Relaxed surfaces of LiAl3P2S2 (P-4m2)

Miller indices refer to the conventional cell with roughly a = 3.8 Å, c = 11.1 Å. A slab's termination, or an adsorbate's site, needn't be the most stable one. Unless it was free, the lattice is the bulk crystal's, which may come from another functional.

A (001) slab (3 Al, 1 Li, 2 P and 2 S atoms), relaxed in r2SCAN with the first 4 atoms held:
8
Lattice="3.8078 0 0 0 3.8078 0 0 0 23.678" pbc="T T F"
P 1.904 0 9.701
Al 0 0 11.092
P 0 1.904 12.483
Al 1.904 1.904 13.864
S 0 1.904 7.044
Al 1.904 1.904 8.244
S 1.904 0 15.251
Li 0 0 16.532
